Relaxed structures from a DFT study of interstitial H in a stack of amorphous HfO2 and amorphous SiO2 between TiN(001) electrodes with 1.7 more O per nm²

They can include metastable forms and reference structures, such as a clean host or a free molecule. Learned potentials proposed many of the starting structures, and made any amorphous part.

A periodic cell (HHf35N65O122Si24Ti65), relaxed in r2SCAN:
312
Lattice="10.79 0 0 0 10.79 0 -0.2897 2.055 31.5144" pbc="T T T"
N 10.584 1.155 0
N 5.56 4.434 0.032
N 0.587 7.738 0.019
N 8.88 9.421 0.042
N 2.27 10.237 0.038
N 6.408 0.307 0.054
N 3.954 1.961 0.056
N 8.079 2.754 0.112
N 9.722 5.292 0.082
Ti 1.024 5.712 0.149
N 7.212 6.895 0.082
N 4.707 8.564 0.073
Ti 4.33 10.643 0.086
Ti 5.986 2.348 0.173
Ti 3.507 4.03 0.153
Ti 5.139 6.507 0.157
Ti 2.671 8.157 0.153
N 8.499 0.703 2.108
Ti 10.568 1.117 2.076
N 1.835 1.534 2.083
Ti 3.884 1.93 2.138
N 6.003 2.357 2.135
Ti 8.135 2.767 2.131
N 10.151 3.194 2.097
Ti 1.394 3.557 2.139
N 3.5 4.02 2.132
N 7.655 4.842 2.117
Ti 9.69 5.268 2.131
N 1 5.683 2.121
Ti 3.078 6.094 2.138
N 5.166 6.515 2.137
Ti 7.271 6.938 2.136
N 9.307 7.348 2.107
Ti 0.537 7.781 2.146
N 2.657 8.179 2.123
N 6.832 9.002 2.102
Ti 8.898 9.425 2.12
N 0.173 9.842 2.076
Ti 2.227 10.29 2.13
N 4.337 10.663 2.12
Ti 6.442 0.28 2.155
Ti 5.619 4.444 2.172
Ti 4.772 8.601 2.162
N 10.562 1.124 4.24
Ti 6.004 2.355 4.234
N 1.42 3.609 4.243
Ti 3.492 4.03 4.234
N 9.724 5.27 4.246
Ti 1.015 5.698 4.218
Ti 5.154 6.517 4.237
N 0.594 7.769 4.24
Ti 2.668 8.172 4.241
Ti 6.841 9.009 4.243
N 8.904 9.419 4.238
Ti 0.178 9.839 4.237
N 2.254 10.258 4.24
Ti 4.337 10.671 4.234
N 6.42 0.283 4.251
Ti 8.493 0.71 4.306
Ti 1.839 1.537 4.286
N 3.91 1.951 4.254
N 8.076 2.775 4.256
Ti 10.137 3.19 4.293
N 5.582 4.439 4.255
Ti 7.663 4.845 4.287
N 3.084 6.105 4.269
N 7.245 6.926 4.262
Ti 9.313 7.34 4.292
N 4.758 8.59 4.255
N 5.995 2.36 6.349
N 3.49 4.039 6.343
Ti 5.576 4.456 6.336
Ti 0.6 7.776 6.34
Ti 4.774 8.582 6.344
Ti 2.255 10.258 6.346
Ti 6.43 11.05 6.345
N 8.492 0.699 6.383
Ti 10.568 1.103 6.388
N 1.835 1.546 6.372
Ti 3.909 1.976 6.402
Ti 8.062 2.783 6.389
N 10.133 3.192 6.407
Ti 1.399 3.627 6.353
N 7.653 4.85 6.39
Ti 9.728 5.277 6.35
N 1.009 5.701 6.375
Ti 3.101 6.105 6.419
N 5.168 6.52 6.355
Ti 7.232 6.927 6.407
N 9.32 7.341 6.404
N 2.683 8.185 6.367
N 6.842 9.001 6.413
Ti 8.913 9.407 6.352
N 0.192 9.837 6.391
N 4.341 10.667 6.365
Ti 8.472 0.65 8.444
Ti 1.795 1.557 8.421
Ti 5.992 2.361 8.43
Ti 3.466 4.084 8.404
N 5.553 4.447 8.381
N 9.734 5.261 8.439
Ti 5.171 6.535 8.438
N 4.786 8.615 8.433
N 8.94 9.405 8.435
N 2.295 10.274 8.441
Ti 4.371 10.602 8.375
N 3.896 1.956 8.498
Ti 10.144 3.253 8.466
N 1.389 3.656 8.456
Ti 7.641 4.797 8.482
Ti 0.969 5.733 8.481
Ti 9.373 7.34 8.495
N 0.61 7.774 8.455
Ti 2.684 8.226 8.472
Ti 0.225 9.776 8.513
N 6.401 11.06 8.46
N 10.572 1.102 8.579
N 8.061 2.759 8.609
N 3.095 6.132 8.608
N 7.251 6.918 8.574
Ti 6.849 9.063 8.581
O 5.903 2.463 10.417
O 7.6 4.77 10.516
O 5.198 6.497 10.54
O 2.829 8.165 10.507
O 0.52 9.904 10.514
O 8.531 11.443 10.469
O 1.712 1.935 10.588
Hf 3.883 2.096 10.626
O 3.173 4.075 10.579
O 1.044 5.837 10.622
O 9.258 7.117 10.583
O 7.148 8.913 10.624
O 10.122 3.056 10.674
Hf 3.263 6.209 10.827
Hf 7.198 6.793 10.771
Hf 10.617 0.988 11.021
Hf 7.819 2.743 10.988
O 3.932 10.873 11.186
Hf 1.09 3.923 11.419
Hf 2.247 9.73 11.685
Hf 10.485 7.017 12.096
Hf 7.891 10.173 12.064
O 6.811 1.174 12.475
O 4.202 2.294 12.592
O 1.069 11.195 12.56
O 9.356 1.192 12.65
O 10.538 5.004 12.673
O 2.579 5.426 12.711
O 1.385 8.054 12.669
O 9.428 8.889 12.723
O 7.966 3.533 12.881
O 7.151 6.719 12.886
O 6.095 9.571 12.992
O 5.12 4.627 13.069
Hf 4.872 11.276 13.248
O 1.565 2.978 13.328
O 4.175 7.555 13.442
O 3.103 10.309 13.696
Hf 3.486 3.799 13.799
Hf 6.831 4.888 13.848
Hf 8.042 1.782 14.104
Hf 2.418 7.053 14.106
Hf 5.955 7.928 14.148
O 10.147 6.946 14.219
Hf 1.745 1.041 14.328
O 8.233 10.429 14.408
Hf 10.428 4.873 14.687
O 3.629 1.85 14.83
Hf 9.738 8.986 14.754
O 5.975 11.583 14.952
O 9.616 2.979 15.086
O 1.543 5.483 15.133
O 0.126 10.73 15.071
O 6.701 3.211 15.17
O 5.922 6.18 15.229
O 8.388 5.201 15.537
O 1.714 8.398 15.476
O 7.898 8.209 15.556
O 4.142 4.107 15.712
O 5.268 9.083 15.772
O 1.249 2.065 16.221
Hf 5.066 2.211 16.232
Hf 7.06 10.262 16.226
O 8.148 1.45 16.253
O 3.403 6.903 16.253
Hf 10.187 1.141 16.604
Hf 3.366 9.114 16.566
Hf 8.145 3.488 16.821
O 10.509 5.419 16.807
Hf 4.903 5.62 16.83
O 10.289 7.934 16.75
O 3.069 11.017 16.753
Hf 1.335 6.691 17.004
Hf 8.559 6.748 16.962
O 9.097 10.162 17.083
O 6.115 3.878 17.502
O 6.014 11.564 17.509
O 9.874 2.839 17.741
O 6.602 6.702 17.685
Hf 2.194 1.586 17.935
O 2.082 4.778 18.037
O 4.012 2.502 18.102
O 1.668 8.657 18.058
O 6.878 9.324 18.116
O 0.495 11.08 18.126
O 8.575 4.969 18.285
Hf 10.303 9.191 18.395
Hf 0.087 4.386 18.595
O 4.274 6.409 18.615
O 4.103 9.104 18.553
O 0.81 6.464 19.038
O 8.911 7.515 18.973
Hf 5.688 7.912 19.034
O 7.489 2.127 19.096
H 1.118 2.823 19.206
Hf 5.75 3.049 19.299
Hf 7.018 10.969 19.287
Hf 2.689 5.75 19.838
Hf 2.466 9.187 19.84
O 8.974 10.313 19.933
O 2.691 11.366 19.858
Hf 8.323 5.912 20.11
O 5.316 11.983 20.133
O 4.439 4.531 20.438
O 0.419 9.267 20.375
O 6.908 4.303 20.547
O 9.992 4.642 20.53
O 6.202 6.655 20.581
O 6.278 9.377 20.587
O 3.02 7.557 20.666
Si 3.901 11.701 20.88
Si 5.707 5.222 21.202
Si 9.971 9.996 21.192
O 1.624 4.92 21.322
O 4.087 10.224 21.586
O 3.736 2.127 21.929
Si 0.195 4.451 21.874
O 10.568 11.267 21.947
O 8.358 6.282 22.013
Si 5.649 9.793 22.011
O 0.294 2.912 22.323
O 9.272 9.039 22.293
O 6.473 11.105 22.505
O 5.607 5.14 22.798
Si 0.41 12.281 23.025
O 10.337 5.183 23.168
O 5.608 8.712 23.195
O 1.956 11.87 23.326
Si 3.34 1.877 23.516
O 6.515 2.773 23.451
Si 8.893 5.881 23.466
O 0.64 8.452 23.61
Si 9.811 8.614 23.78
Si 6.192 12.027 23.833
Si 6.341 4.299 23.998
O 3.178 9.181 24.019
O 4.592 11.836 24.136
O 7.806 4.946 24.242
O 9.128 7.251 24.288
O 3.152 3.175 24.451
Si 4.608 8.549 24.459
O 10.472 12.153 24.456
Si 1.754 8.864 24.717
O 4.336 6.992 24.791
O 9.538 9.761 24.878
O 7.082 11.497 25.032
O 5.382 4.249 25.308
O 1.243 10.187 25.471
Si -0.227 10.877 25.475
Si 3.843 3.906 25.749
O 1.963 7.642 25.76
O 5.139 9.191 25.849
Si 3.301 6.777 26.047
O 2.97 5.225 26.068
Si 7.165 11.591 26.659
O 7.881 2.215 26.959
O 10.265 11.328 26.962
O 3.775 3.115 27.141
O 7.874 10.215 27.136
O 5.635 11.731 27.184
O 4.017 7.371 27.384
Si 4.931 8.726 27.421
O 8.234 4.819 27.591
O 8.693 7.51 27.61
O 1.713 12.444 27.635
O 10.195 3.008 27.81
Si 8.597 3.272 27.972
Si 0.134 12.365 28.03
O 6.334 8.471 28.135
Si 7.921 8.892 28.102
O 4.181 9.893 28.281
Si 2.846 2.551 28.363
Si 8.556 6.135 28.528
Si 5.015 11.277 28.61
O 3.943 12.395 29.203
O 2.118 3.528 29.399
O 9.823 5.658 29.443
O 8.114 2.924 29.47
O 8.68 9.306 29.464
O -0.065 11.821 29.51
O 7.363 6.516 29.562
O 6.249 11.063 29.585
Ti 8.172 2.788 31.291
Ti 1.638 3.596 31.267
Ti 9.917 5.29 31.269
Ti 8.971 9.371 31.275
Ti 7.316 6.863 31.374
Ti 6.528 11.081 31.446
Ti -0.107 11.86 31.358
N 1.158 5.661 31.506
N 2.793 8.153 31.503

A periodic cell (HHf35N65O122Si24Ti65), relaxed in r2SCAN:
312
Lattice="10.79 0 0 0 10.79 0 -0.2897 2.055 31.5144" pbc="T T T"
N 10.574 1.15 0
N 5.549 4.431 0.035
N 0.576 7.736 0.019
N 8.871 9.419 0.042
N 2.259 10.234 0.035
N 6.398 0.304 0.057
N 3.945 1.958 0.059
N 8.068 2.754 0.113
N 9.711 5.29 0.086
N 7.199 6.893 0.085
N 4.697 8.562 0.073
Ti 4.32 10.642 0.089
Ti 5.976 2.345 0.177
Ti 3.497 4.027 0.156
Ti 1.014 5.708 0.151
Ti 5.129 6.504 0.16
Ti 2.661 8.155 0.153
N 8.489 0.699 2.11
Ti 10.558 1.111 2.077
N 1.824 1.529 2.084
Ti 3.874 1.925 2.141
N 5.992 2.352 2.139
Ti 8.125 2.763 2.134
N 10.14 3.189 2.099
Ti 1.383 3.553 2.141
N 3.489 4.016 2.134
N 7.644 4.838 2.121
Ti 9.679 5.264 2.134
N 0.989 5.679 2.123
Ti 3.067 6.09 2.141
N 5.156 6.511 2.14
Ti 7.26 6.934 2.139
N 9.296 7.344 2.109
Ti 0.526 7.778 2.147
N 2.646 8.175 2.125
N 6.822 8.998 2.105
Ti 8.889 9.421 2.122
N 0.162 9.838 2.077
Ti 2.215 10.285 2.13
N 4.326 10.659 2.123
Ti 6.432 0.275 2.157
Ti 5.609 4.44 2.175
Ti 4.761 8.597 2.164
N 10.551 1.117 4.243
Ti 5.993 2.348 4.237
N 1.409 3.603 4.245
Ti 3.482 4.024 4.237
N 9.713 5.264 4.249
Ti 1.003 5.692 4.221
Ti 5.145 6.512 4.241
N 0.583 7.763 4.241
Ti 2.658 8.167 4.243
Ti 6.831 9.003 4.245
N 8.893 9.413 4.242
Ti 0.167 9.833 4.244
N 2.243 10.253 4.242
Ti 4.327 10.665 4.238
Ti 8.482 0.703 4.309
Ti 1.829 1.53 4.287
N 3.9 1.945 4.257
N 8.065 2.769 4.26
Ti 10.126 3.184 4.296
N 5.572 4.432 4.258
Ti 7.653 4.839 4.29
N 3.074 6.099 4.269
N 7.234 6.92 4.267
Ti 9.302 7.334 4.295
N 4.748 8.584 4.258
N 6.41 11.066 4.255
N 3.48 4.032 6.343
Ti 5.568 4.447 6.339
Ti 0.588 7.768 6.342
Ti 4.767 8.575 6.349
Ti 2.246 10.251 6.35
N 8.481 0.69 6.389
Ti 10.556 1.096 6.391
N 1.824 1.539 6.373
Ti 3.899 1.968 6.404
N 5.985 2.351 6.355
Ti 8.051 2.773 6.393
N 10.122 3.184 6.408
Ti 1.388 3.62 6.354
N 7.643 4.841 6.396
Ti 9.715 5.269 6.353
N 0.998 5.694 6.375
Ti 3.091 6.099 6.416
N 5.159 6.512 6.358
Ti 7.223 6.919 6.414
N 9.309 7.333 6.411
N 2.673 8.179 6.367
N 6.832 8.992 6.421
Ti 8.9 9.398 6.358
N 0.18 9.83 6.394
N 4.332 10.66 6.37
Ti 6.42 11.04 6.351
Ti 1.788 1.552 8.423
Ti 5.984 2.354 8.437
Ti 3.457 4.077 8.402
N 5.545 4.437 8.385
N 9.723 5.251 8.443
Ti 5.169 6.526 8.441
N 4.779 8.605 8.437
N 8.926 9.393 8.443
N 2.285 10.267 8.448
Ti 4.364 10.594 8.384
Ti 8.456 0.639 8.455
N 3.888 1.95 8.498
Ti 10.13 3.243 8.467
N 1.377 3.649 8.455
Ti 7.633 4.783 8.492
Ti 0.955 5.725 8.479
Ti 9.358 7.327 8.507
N 0.598 7.764 8.456
Ti 2.673 8.218 8.466
Ti 0.211 9.765 8.511
N 6.392 11.049 8.469
N 10.561 1.094 8.582
N 8.051 2.745 8.613
N 3.086 6.125 8.598
N 7.242 6.904 8.594
Ti 6.843 9.047 8.601
O 5.896 2.454 10.434
O 7.596 4.742 10.532
O 5.194 6.476 10.542
O 2.824 8.159 10.495
O 0.495 9.897 10.51
O 8.518 11.421 10.476
O 1.704 1.941 10.581
Hf 3.877 2.102 10.627
O 3.173 4.074 10.559
O 1.028 5.825 10.611
O 9.243 7.093 10.605
O 10.104 3.045 10.67
O 7.143 8.885 10.658
Hf 3.257 6.204 10.816
Hf 7.189 6.758 10.804
Hf 10.601 0.984 11.005
Hf 7.811 2.718 11.022
O 3.946 10.865 11.17
Hf 1.079 3.92 11.405
Hf 2.239 9.73 11.65
Hf 10.476 6.978 12.116
Hf 7.904 10.13 12.1
O 6.803 1.137 12.477
O 1.087 11.218 12.524
O 9.344 1.172 12.643
O 4.12 2.282 12.605
O 1.367 8.067 12.641
O 10.518 4.956 12.657
O 2.576 5.422 12.668
O 9.425 8.822 12.779
O 7.94 3.494 12.934
O 7.123 6.649 12.931
O 6.114 9.526 13.06
O 5.126 4.585 13.15
Hf 4.87 11.257 13.222
O 1.484 3.011 13.391
O 4.173 7.508 13.367
O 3.104 10.277 13.664
Hf 3.442 3.825 13.841
Hf 6.826 4.841 13.952
Hf 8.045 1.728 14.133
Hf 2.406 7.079 14.065
O 10.226 6.861 14.244
Hf 5.91 7.851 14.168
Hf 1.753 1.023 14.296
O 8.271 10.406 14.408
Hf 10.507 4.695 14.676
O 3.612 1.838 14.831
Hf 9.815 8.901 14.808
O 5.969 11.564 14.936
O 1.664 5.418 15.034
O 0.192 10.676 15.014
O 9.635 2.821 15.116
O 6.748 3.143 15.278
O 5.999 6.146 15.373
O 7.877 8.168 15.519
O 1.632 8.338 15.504
O 8.498 5.098 15.592
O 4.179 4.08 15.71
O 5.261 9.051 15.805
O 3.482 6.98 16.102
O 1.248 2.023 16.225
Hf 5.025 2.187 16.226
Hf 7.05 10.214 16.17
O 8.159 1.315 16.327
Hf 3.358 9.064 16.617
Hf 10.219 11.829 16.56
O 3.093 10.985 16.708
O 0.029 4.986 16.759
O 10.254 7.628 16.808
Hf 1.447 6.483 16.926
Hf 8.391 6.694 16.866
O 9.254 9.958 16.882
Hf 8.078 3.322 16.964
Hf 4.755 5.621 16.96
O 6.07 3.947 17.545
O 5.983 11.537 17.477
O 9.838 2.636 17.835
O 2.774 5.135 17.796
O 6.638 6.676 17.848
Hf 2.185 1.488 17.916
O 3.987 2.476 18.103
O 1.682 8.471 18.101
O 6.975 9.373 18.098
O 0.55 10.972 18.094
O 8.67 4.934 18.279
Hf 10.299 9.027 18.339
Hf -0.116 4.286 18.622
O 4.113 9.211 18.6
O 4.343 6.651 18.714
O 0.848 6.095 18.946
O 7.438 2.247 18.953
O 8.925 7.531 19.026
H 1.361 3.037 19.056
Hf 5.75 8.018 19.09
Hf 7.021 11.051 19.228
Hf 5.647 3.115 19.301
Hf 2.715 5.793 19.813
Hf 2.44 9.202 19.836
O 8.979 10.405 19.85
O 2.679 11.39 19.894
Hf 8.286 5.949 20.112
O 5.332 12.024 20.119
O 0.377 9.238 20.323
O 4.429 4.6 20.418
O 6.873 4.354 20.529
O 9.936 4.657 20.585
O 6.341 9.473 20.587
O 6.194 6.734 20.657
O 2.911 7.582 20.706
Si 3.919 11.725 20.88
Si 9.965 10.054 21.111
Si 5.697 5.283 21.213
O 1.629 4.995 21.343
O 4.136 10.265 21.593
O -0.158 11.309 21.849
O 3.779 2.171 21.913
Si 0.207 4.508 21.886
O 8.372 6.336 21.999
Si 5.702 9.862 22.017
O 9.252 9.138 22.246
O 0.322 2.956 22.297
O 6.512 11.177 22.511
O 5.582 5.15 22.801
Si 0.439 1.521 22.965
O 10.335 5.217 23.189
O 5.646 8.768 23.189
O 1.986 11.905 23.284
Si 3.363 1.919 23.5
O 6.552 2.823 23.482
Si 8.9 5.938 23.458
O 0.637 8.529 23.542
Si 9.807 8.689 23.722
Si 6.217 12.076 23.848
Si 6.344 4.348 24.012
O 3.191 9.22 23.977
O 4.613 11.883 24.13
O 7.794 5.03 24.238
O 9.134 7.326 24.245
O 3.163 3.211 24.438
Si 4.62 8.593 24.433
O 10.485 12.174 24.386
Si 1.757 8.907 24.659
O 4.345 7.033 24.758
O 9.539 9.811 24.844
O 7.095 11.518 25.041
O 5.383 4.292 25.319
O 1.252 10.224 25.43
Si -0.216 10.919 25.432
Si 3.841 3.943 25.744
O 1.952 7.669 25.687
O 5.135 9.233 25.829
O 2.966 5.265 26.04
Si 3.293 6.817 26.001
Si 7.177 11.608 26.668
O 10.273 11.38 26.915
O 7.893 2.232 26.963
O 3.761 3.152 27.136
O 7.883 10.232 27.143
O 5.645 11.757 27.187
O 3.991 7.415 27.345
Si 4.92 8.758 27.397
O 8.227 4.831 27.595
O 8.683 7.518 27.609
O 1.716 12.46 27.634
O 10.199 3.031 27.827
Si 8.599 3.288 27.982
Si 0.136 12.383 28.021
O 6.322 8.485 28.11
Si 7.912 8.901 28.101
O 4.174 9.922 28.263
Si 2.844 2.575 28.362
Si 8.545 6.146 28.532
Si 5.014 11.299 28.607
O 3.946 12.42 29.197
O 2.11 3.542 29.401
O 9.81 5.666 29.446
O 8.107 2.931 29.475
O 8.663 9.305 29.469
O -0.076 11.813 29.492
O 7.35 6.527 29.563
O 6.241 11.067 29.586
Ti 8.162 2.784 31.295
Ti 1.627 3.594 31.273
Ti 9.904 5.289 31.271
Ti 8.96 9.369 31.279
Ti -0.117 11.856 31.344
Ti 7.304 6.861 31.377
Ti 6.516 11.078 31.449
N 1.147 5.659 31.509
N 2.783 8.149 31.506

A periodic cell (Hf35N65O122Si24Ti65), relaxed in r2SCAN:
311
Lattice="10.79 0 0 0 10.79 0 -0.2897 2.055 31.5144" pbc="T T T"
N 6.401 0.316 0.042
N 3.95 1.97 0.042
N 5.553 4.444 0.02
N 0.582 7.747 0.011
N 8.873 9.433 0.033
N 2.263 10.246 0.029
N 8.074 2.765 0.1
Ti 3.501 4.04 0.141
N 9.717 5.299 0.072
Ti 1.018 5.72 0.139
Ti 5.134 6.518 0.146
N 7.205 6.904 0.069
Ti 2.663 8.168 0.143
N 4.702 8.574 0.061
Ti 4.325 10.652 0.079
Ti 5.979 2.357 0.161
Ti 6.436 0.29 2.142
N 8.492 0.714 2.096
Ti 10.56 1.129 2.069
N 1.829 1.544 2.07
Ti 3.88 1.941 2.125
N 5.997 2.367 2.124
Ti 8.127 2.776 2.117
N 10.145 3.204 2.085
Ti 1.388 3.568 2.128
N 3.493 4.03 2.119
N 7.649 4.852 2.104
Ti 9.683 5.276 2.123
N 0.994 5.693 2.11
Ti 3.073 6.104 2.126
N 5.16 6.525 2.124
Ti 7.263 6.948 2.121
N 9.3 7.358 2.092
Ti 0.532 7.791 2.135
N 2.65 8.189 2.112
N 6.826 9.012 2.091
Ti 8.891 9.436 2.112
N 0.166 9.853 2.067
Ti 2.22 10.299 2.119
N 4.331 10.674 2.11
Ti 5.614 4.454 2.161
Ti 4.766 8.612 2.151
N 6.413 0.295 4.237
N 10.556 1.135 4.23
N 3.904 1.963 4.243
Ti 5.996 2.366 4.22
N 8.069 2.787 4.247
N 1.413 3.62 4.23
Ti 3.485 4.04 4.219
N 5.576 4.45 4.241
N 9.717 5.281 4.232
Ti 1.009 5.708 4.208
Ti 5.148 6.528 4.217
N 7.237 6.938 4.248
N 0.587 7.78 4.226
Ti 2.661 8.184 4.228
N 4.75 8.602 4.241
Ti 6.835 9.02 4.233
N 8.897 9.432 4.225
Ti 0.172 9.852 4.229
N 2.247 10.27 4.228
Ti 4.33 10.684 4.22
Ti 8.485 0.722 4.293
Ti 1.834 1.549 4.27
Ti 10.131 3.201 4.281
Ti 7.656 4.858 4.274
N 3.078 6.116 4.257
Ti 9.306 7.351 4.274
N 5.987 2.373 6.333
Ti 1.393 3.638 6.34
N 3.483 4.05 6.327
Ti 5.567 4.467 6.319
Ti 9.72 5.287 6.332
N 5.161 6.532 6.335
Ti 0.597 7.788 6.326
Ti 4.763 8.594 6.326
Ti 8.909 9.424 6.335
Ti 2.247 10.27 6.334
N 4.335 10.681 6.348
Ti 6.425 11.067 6.331
N 8.485 0.712 6.37
Ti 10.558 1.118 6.376
N 1.828 1.558 6.357
Ti 3.904 1.988 6.393
Ti 8.053 2.796 6.389
N 10.126 3.205 6.391
N 7.646 4.863 6.37
N 1.002 5.712 6.359
Ti 3.097 6.118 6.413
Ti 7.221 6.938 6.4
N 9.313 7.355 6.384
N 2.676 8.199 6.351
N 6.834 9.015 6.392
N 0.185 9.851 6.375
Ti 8.463 0.659 8.425
Ti 1.791 1.565 8.405
Ti 5.977 2.373 8.408
Ti 10.144 3.265 8.442
Ti 3.46 4.082 8.383
N 5.545 4.462 8.37
Ti 7.633 4.82 8.448
N 9.726 5.275 8.423
Ti 0.951 5.745 8.448
Ti 5.166 6.548 8.417
N 0.604 7.787 8.444
Ti 2.678 8.249 8.446
N 4.776 8.627 8.417
N 8.933 9.421 8.422
N 2.29 10.288 8.441
Ti 4.368 10.617 8.352
N 6.395 11.078 8.449
N 3.888 1.965 8.487
N 1.382 3.667 8.454
Ti 9.369 7.359 8.463
Ti 6.839 9.075 8.528
Ti 0.215 9.791 8.479
N 10.564 1.117 8.577
N 8.053 2.775 8.608
N 3.084 6.143 8.578
N 7.247 6.935 8.553
O 5.886 2.483 10.42
O 7.593 4.797 10.511
O 5.192 6.517 10.547
O 2.819 8.174 10.512
O 0.513 9.92 10.512
O 8.53 11.47 10.467
O 1.707 1.94 10.593
Hf 3.88 2.107 10.609
O 3.158 4.075 10.585
O 1.024 5.847 10.63
O 9.259 7.129 10.566
O 7.14 8.935 10.607
O 10.122 3.067 10.683
Hf 3.256 6.204 10.73
Hf 7.189 6.823 10.717
Hf 7.803 2.796 10.911
Hf 10.611 0.998 11.007
O 3.938 10.887 11.212
Hf 1.086 3.917 11.394
Hf 2.238 9.758 11.637
Hf 10.497 7.007 12.043
Hf 7.878 10.186 12.01
O 6.808 1.174 12.479
O 4.188 2.303 12.597
O 1.086 11.222 12.565
O 9.382 1.144 12.675
O 10.533 5.013 12.671
O 2.608 5.474 12.714
O 1.372 8.104 12.662
O 9.41 8.891 12.678
O 7.984 3.529 12.853
O 7.189 6.729 12.872
O 6.093 9.577 12.974
O 5.133 4.644 13.071
Hf 4.876 11.279 13.234
O 1.561 3.029 13.351
O 4.23 7.612 13.565
O 3.117 10.324 13.746
Hf 3.498 3.812 13.791
Hf 6.856 4.892 13.804
Hf 2.446 7.093 14.012
Hf 8.057 1.786 14.054
Hf 6.066 7.945 14.137
O 10.186 6.965 14.218
Hf 1.754 1.049 14.332
O 8.218 10.415 14.424
Hf 10.461 4.889 14.662
Hf 9.73 9 14.669
O 3.616 1.894 14.848
O 5.955 11.581 14.97
O 9.649 3.013 15.075
O 6.702 3.236 15.148
O 0.117 10.705 15.084
O 1.565 5.566 15.153
O 5.99 6.192 15.232
O 8.438 5.227 15.527
O 1.794 8.429 15.478
O 7.929 8.213 15.561
O 4.131 4.139 15.743
O 5.352 9.09 15.777
O 8.166 1.48 16.193
O 1.263 2.024 16.239
Hf 5.06 2.208 16.243
Hf 7.083 10.295 16.245
O 3.428 6.914 16.407
Hf 3.49 9.144 16.493
Hf 10.197 1.14 16.596
O 10.273 8.045 16.726
Hf 8.153 3.505 16.752
Hf 4.965 5.621 16.815
Hf 1.294 6.859 16.847
O 3.172 11.014 16.803
O 10.534 5.486 16.851
Hf 8.596 6.765 16.952
O 9.012 10.267 17.238
O 6.17 3.854 17.504
O 6.069 11.578 17.538
O 9.847 2.813 17.732
O 6.673 6.705 17.732
Hf 2.199 1.603 18.01
O 4.067 2.521 18.111
O 6.845 9.273 18.142
O 0.502 11.081 18.148
O 1.524 8.536 18.21
O 8.58 4.942 18.309
Hf 10.281 9.271 18.449
O 4.056 8.982 18.53
Hf -0.015 4.339 18.616
O 1.526 5.824 18.631
O 4.38 6.203 18.696
O 1.484 3.18 19.044
O 9.107 7.448 19.003
Hf 5.674 7.86 19.066
O 7.537 2.064 19.185
Hf 5.822 3.003 19.302
Hf 7.046 10.917 19.309
Hf 2.472 9.142 19.863
O 2.712 11.291 19.864
O 8.986 10.266 19.996
Hf 2.899 5.658 20.078
Hf 8.344 5.912 20.136
O 5.326 11.939 20.133
O 0.441 9.256 20.451
O 6.996 4.259 20.578
O 4.534 4.429 20.58
O 10.097 4.76 20.565
O 6.248 6.609 20.618
O 6.277 9.322 20.608
O 3.094 7.507 20.708
Si 3.917 11.66 20.887
Si 5.823 5.164 21.276
Si 9.988 9.982 21.259
O 1.675 5.096 21.552
O 4.096 10.185 21.599
O 3.738 2.087 21.928
Si 0.249 4.509 21.962
Si 5.657 9.759 22.033
O 10.554 11.292 21.967
O 8.366 6.227 22.056
O 0.34 2.94 22.307
O 9.275 9.023 22.343
O 6.476 11.079 22.514
O 5.685 5.14 22.864
Si 0.416 1.518 23.035
O 5.608 8.683 23.217
O 10.331 5.165 23.257
O 1.953 11.873 23.339
Si 3.349 1.862 23.523
O 6.516 2.752 23.484
Si 8.885 5.86 23.53
O 0.628 8.414 23.659
Si 9.803 8.6 23.833
Si 6.195 11.998 23.849
O 3.169 9.159 24.026
Si 6.369 4.266 24.07
O 4.592 11.808 24.139
O 7.834 4.905 24.32
O 9.093 7.247 24.329
O 3.18 3.173 24.442
Si 4.599 8.53 24.478
O 10.471 12.175 24.461
Si 1.752 8.857 24.748
O 4.325 6.973 24.806
O 9.538 9.771 24.899
O 7.084 11.468 25.042
O 5.39 4.234 25.356
O 1.243 10.198 25.467
Si -0.226 10.894 25.483
Si 3.841 3.895 25.765
O 1.97 7.648 25.805
O 5.127 9.177 25.862
O 2.962 5.213 26.075
Si 3.301 6.765 26.075
Si 7.16 11.586 26.673
O 7.867 2.219 26.95
O 10.258 11.339 26.965
O 3.765 3.098 27.146
O 7.875 10.215 27.145
O 5.624 11.721 27.178
O 4.03 7.351 27.406
Si 4.931 8.717 27.439
O 8.223 4.825 27.581
O 8.69 7.512 27.602
O 1.702 12.444 27.63
O 10.184 3.017 27.797
Si 8.586 3.279 27.968
Si 0.124 12.378 28.035
O 6.337 8.474 28.144
Si 7.926 8.892 28.112
O 4.174 9.886 28.288
Si 2.832 2.546 28.372
Si 8.552 6.137 28.524
Si 5.007 11.274 28.612
O 3.931 12.388 29.202
O 2.105 3.532 29.392
O 9.819 5.659 29.432
O 8.103 2.929 29.462
O 8.689 9.308 29.465
O -0.078 11.831 29.508
O 7.358 6.521 29.552
O 6.25 11.069 29.574
Ti 8.166 2.795 31.288
Ti 1.63 3.603 31.276
Ti 9.909 5.297 31.265
Ti 8.97 9.379 31.282
Ti 7.311 6.872 31.367
Ti 6.525 11.091 31.442
Ti -0.117 11.872 31.359
N 10.287 3.218 31.505
N 1.152 5.672 31.497
N 2.786 8.162 31.49
